Relaxed point defects in ScSiS3 (C2/m)

Each is one defect in a periodic cell, named by the atoms that it adds and removes. Nearby atoms may have rearranged, and its site needn't be the most stable one. Unless it was free, the lattice is the bulk crystal's, which may come from another functional.

One Sc vacancy (S36Sc11Si12, net moment 1 μB), relaxed in r2SCAN:
59
Lattice="9.352 -5.3995 -0.0541 18.7041 0 -0.1082 -4.2239 0 13.2565" pbc="T T T"
Sc 18.734 -3.889 -0.081
Sc 21.843 -1.84 -0.103
Sc 6.385 -3.492 -0.01
Si 21.812 -5.351 1.01
Si 6.202 -0.022 1.16
S 13.458 -5.32 1.434
S 22.969 -3.569 1.427
S 16.61 -3.612 1.464
S 19.717 -1.856 1.458
S 13.52 -1.788 1.51
S 16.687 -0.024 1.531
S 10.357 -3.635 1.637
S 7.22 -1.738 1.636
Si 0.07 -0.014 1.625
S 19.84 -5.288 1.689
S 12.421 -3.603 4.936
S 18.652 -3.599 4.898
S 9.302 -1.816 4.949
S 15.528 -1.82 4.918
S 12.449 -0.009 4.946
S 6.18 -3.602 4.975
S 3.07 -1.815 4.988
S -0.057 -0.017 4.967
S 6.193 -0.006 4.97
Si 10.354 -0.008 5.417
Si 16.565 -0.013 5.4
Si 4.112 -0.009 5.486
Sc 10.36 -3.598 6.539
Sc 16.593 -3.608 6.518
Sc 13.472 -1.82 6.54
Sc 19.715 -1.823 6.49
Sc 4.124 -3.6 6.595
Sc 7.242 -1.809 6.571
Si 10.367 -0.008 7.645
Si -2.082 -0.012 7.736
Si 4.13 -0.01 7.712
S 14.53 -3.602 8.136
S 20.765 -3.604 8.091
S 11.409 -1.815 8.146
S 17.659 -1.817 8.115
S 8.306 -3.604 8.16
S 5.179 -1.816 8.188
S 2.038 -0.009 8.195
S 8.287 -0.005 8.164
S 14.541 -0.016 8.168
S 13.363 -5.331 11.408
S 7.351 -1.781 11.417
S 19.748 -5.321 11.593
S 4.148 -3.633 11.563
S 10.231 -3.595 11.627
S 16.562 -3.605 11.573
S 13.476 -1.86 11.628
S 0.973 -1.767 11.648
S -2.202 -0.027 11.646
Si 14.417 -0.021 11.555
Si 11.382 -5.353 11.958
Si 8.274 -0.037 12.082
Sc 8.057 -3.439 13.147
Sc 11.318 -1.8 13.153
